Relaxed structures: HfSe2 on phosphorene

In the stack, the two sheets are strained by up to about 3% to share a cell.

The stack (Hf12P40Se24), relaxed in r2SCAN+rVV10:
76
Lattice="11.2643 0 0 3.8325 13.1694 0 0 0 22.6447" pbc="T T F"
P 5.294 0.231 6.997
P 10.926 0.231 7.002
P 5.048 2.403 7.005
P 10.678 2.404 7.001
P 1.555 2.865 6.997
P 7.188 2.864 7.006
P 6.941 5.037 7.001
P 12.571 5.038 6.989
P 3.449 5.499 6.982
P 9.081 5.499 7.001
P 3.201 7.671 6.98
P 8.835 7.669 6.996
P 5.341 8.132 6.977
P 10.975 8.132 6.998
P 5.093 10.305 6.985
P 10.726 10.304 6.998
P 7.233 10.768 6.987
P 12.866 10.768 7.003
P 6.985 12.94 6.994
P 12.618 12.94 7
P 2.483 0.228 9.089
P 8.111 0.228 9.094
P 2.225 2.408 9.091
P 7.862 2.404 9.101
P 4.37 2.868 9.096
P 10.007 2.867 9.096
P 4.116 5.046 9.076
P 9.758 5.043 9.095
P 6.26 5.502 9.09
P 11.903 5.502 9.082
P 6.009 7.675 9.067
P 11.653 7.673 9.09
P 2.535 8.129 9.074
P 8.154 8.131 9.084
P 7.903 10.304 9.077
P 13.546 10.303 9.094
P 4.428 10.76 9.081
P 10.048 10.761 9.09
P 4.17 12.937 9.094
P 9.799 12.936 9.09
Se 2.19 1.273 12.547
Se 5.946 1.276 12.534
Se 9.699 1.272 12.536
Se 4.087 4.563 12.547
Se 7.843 4.563 12.533
Se 11.595 4.561 12.542
Se 5.984 7.858 12.546
Se 9.74 7.856 12.534
Se 13.492 7.855 12.548
Se 4.124 11.151 12.548
Se 7.881 11.155 12.541
Se 11.636 11.151 12.535
Hf 0.307 0.171 14.09
Hf 4.07 0.171 14.088
Hf 7.819 0.17 14.084
Hf 2.206 3.461 14.092
Hf 5.967 3.46 14.085
Hf 9.714 3.461 14.086
Hf 4.106 6.754 14.092
Hf 7.862 6.752 14.084
Hf 11.609 6.755 14.087
Hf 6.005 10.048 14.091
Hf 9.757 10.046 14.084
Hf 13.506 10.049 14.089
Se 4.081 2.357 15.632
Se 7.836 2.357 15.635
Se 11.588 2.358 15.635
Se 5.979 5.649 15.631
Se 2.22 5.651 15.632
Se 9.731 5.651 15.636
Se 4.118 8.945 15.631
Se 7.876 8.943 15.631
Se 11.627 8.945 15.635
Se 6.016 12.236 15.631
Se 9.773 12.235 15.633
Se 13.523 12.237 15.636
